Relaxed crystal structures

CaGaGeH (P3m1), relaxed in r2SCAN+rVV10:
{"group": "P3m1", "cell": {"a": 4.1, "c": 4.731}, "sites": [["Ca", "1a", 0, 0, 0], ["Ga", "1b", "1/3", "2/3", 0.4376], ["Ge", "1c", "2/3", "1/3", 0.5733], ["H", "1b", "1/3", "2/3", 0.0748]]}

LaGaGeH (P3m1), relaxed in r2SCAN+rVV10:
{"group": "P3m1", "cell": {"a": 4.28, "c": 4.507}, "sites": [["La", "1a", 0, 0, 0], ["Ga", "1b", "1/3", "2/3", 0.5039], ["Ge", "1c", "2/3", "1/3", 0.4546], ["H", "1b", "1/3", "2/3", 0.9021]]}

LaZnGeH (P3m1), relaxed in r2SCAN+rVV10:
{"group": "P3m1", "cell": {"a": 4.242, "c": 4.435}, "sites": [["La", "1a", 0, 0, 0], ["Zn", "1b", "1/3", "2/3", 0.5284], ["Ge", "1c", "2/3", "1/3", 0.4681], ["H", "1b", "1/3", "2/3", 0.9416]]}

GaGeI (Cmcm), relaxed in r2SCAN+rVV10:
{"group": "Cmcm", "cell": {"a": 4.257, "b": 21.024, "c": 4.009}, "sites": [["Ga", "4c", 0, 0.0907, 0.25], ["Ge", "4c", 0, 0.5343, 0.25], ["I", "4c", 0, 0.8218, 0.25]]}
